Relaxed crystal structures

Ba3LaTa3O12 (R3m), relaxed in r2SCAN:
{"group": "R3m", "cell": {"a": 5.751, "c": 27.678}, "sites": [["Ba", "3a", 0, 0, 0], ["Ba", "3a", 0, 0, 0.1546], ["Ba", "3a", 0, 0, 0.5776], ["La", "3a", 0, 0, 0.722], ["Ta", "3a", 0, 0, 0.2901], ["Ta", "3a", 0, 0, 0.4434], ["Ta", "3a", 0, 0, 0.8664], ["O", "9b", 0.1662, 0.8338, 0.3241], ["O", "9b", 0.1656, 0.8344, 0.9091], ["O", "9b", 0.1685, 0.8315, 0.078], ["O", "9b", 0.1688, 0.8312, 0.4934]]}

BaB4O7 (C2), relaxed in r2SCAN:
{"group": "C2", "cell": {"a": 12.016, "b": 4.298, "c": 4.527, "beta": 113.84}, "sites": [["Ba", "2b", 0, 0.98, 0.5], ["B", "4c", 0.1232, 0.5056, 0.1889], ["B", "4c", 0.2467, 0.9772, 0.1729], ["O", "2a", 0, 0.3964, 0], ["O", "4c", 0.1512, 0.441, 0.5271], ["O", "4c", 0.1358, 0.832, 0.136], ["O", "4c", 0.2167, 0.329, 0.0864]]}

BaBe2Si2O7 (C2), relaxed in r2SCAN:
{"group": "C2", "cell": {"a": 12.716, "b": 4.694, "c": 4.925, "beta": 113.25}, "sites": [["Ba", "2b", 0, 0.96, 0.5], ["Si", "4c", 0.1286, 0.471, 0.2014], ["Be", "4c", 0.2466, 0.9578, 0.1621], ["O", "2a", 0, 0.3451, 0], ["O", "4c", 0.1436, 0.4063, 0.536], ["O", "4c", 0.1303, 0.8072, 0.139], ["O", "4c", 0.222, 0.3077, 0.1046]]}
